Relaxed structures from a DFT study of perovskite SrHfO3; (110) film at -2% biaxial strain

They can include metastable forms, forms that only their symmetry keeps from distorting, and reference structures, such as a clean host or a free molecule. Many lattices were held, and may come from another functional. Learned potentials proposed many of the starting structures, and made any amorphous part.

A crystal, started in the perovskite structure (SrHfO3), loosely relaxed in PBEsol while clamped as a (110) film:
{"group": "P-1", "cell": {"a": 5.689, "b": 5.704, "c": 8.106, "alpha": 88.51, "beta": 88.71, "gamma": 88.92}, "sites": [["Hf", "1c", 0, 0.5, 0], ["Hf", "1d", 0.5, 0, 0], ["Hf", "1f", 0.5, 0, 0.5], ["Hf", "1g", 0, 0.5, 0.5], ["O", "2i", 0.0741, 0.4765, 0.7493], ["O", "2i", 0.2106, 0.2109, 0.4572], ["O", "2i", 0.2143, 0.2142, 0.0437], ["O", "2i", 0.2854, 0.7128, 0.0356], ["O", "2i", 0.2894, 0.7122, 0.4644], ["O", "2i", 0.4256, 0.9894, 0.7508], ["Sr", "2i", 0.0068, 0.9703, 0.252], ["Sr", "2i", 0.4942, 0.4695, 0.2488]]}

A crystal, started in the perovskite structure (SrHfO3), relaxed in PBEsol while clamped as a (110) film:
{"group": "Pnma", "cell": {"a": 5.86, "b": 7.98, "c": 5.643}, "sites": [["Hf", "4a", 0, 0, 0], ["O", "4c", 0.0215, 0.75, 0.0793], ["O", "8d", 0.2158, 0.5412, 0.714], ["Sr", "4c", 0.0372, 0.25, 0.4907]]}

A crystal, started in the perovskite structure (SrHfO3), relaxed in r2SCAN+rVV10 while clamped as a (110) film:
{"group": "Pnma", "cell": {"a": 5.859, "b": 7.988, "c": 5.648}, "sites": [["Hf", "4a", 0, 0, 0], ["O", "4c", 0.0193, 0.75, 0.076], ["O", "8d", 0.2169, 0.5394, 0.7152], ["Sr", "4c", 0.0344, 0.25, 0.4916]]}

A crystal, started in the perovskite structure (SrHfO3), relaxed in LDA while clamped as a (110) film:
{"group": "Pnma", "cell": {"a": 5.815, "b": 7.912, "c": 5.595}, "sites": [["Hf", "4a", 0, 0, 0], ["O", "4c", 0.0231, 0.75, 0.0817], ["O", "8d", 0.2144, 0.5424, 0.7125], ["Sr", "4c", 0.0395, 0.25, 0.4902]]}
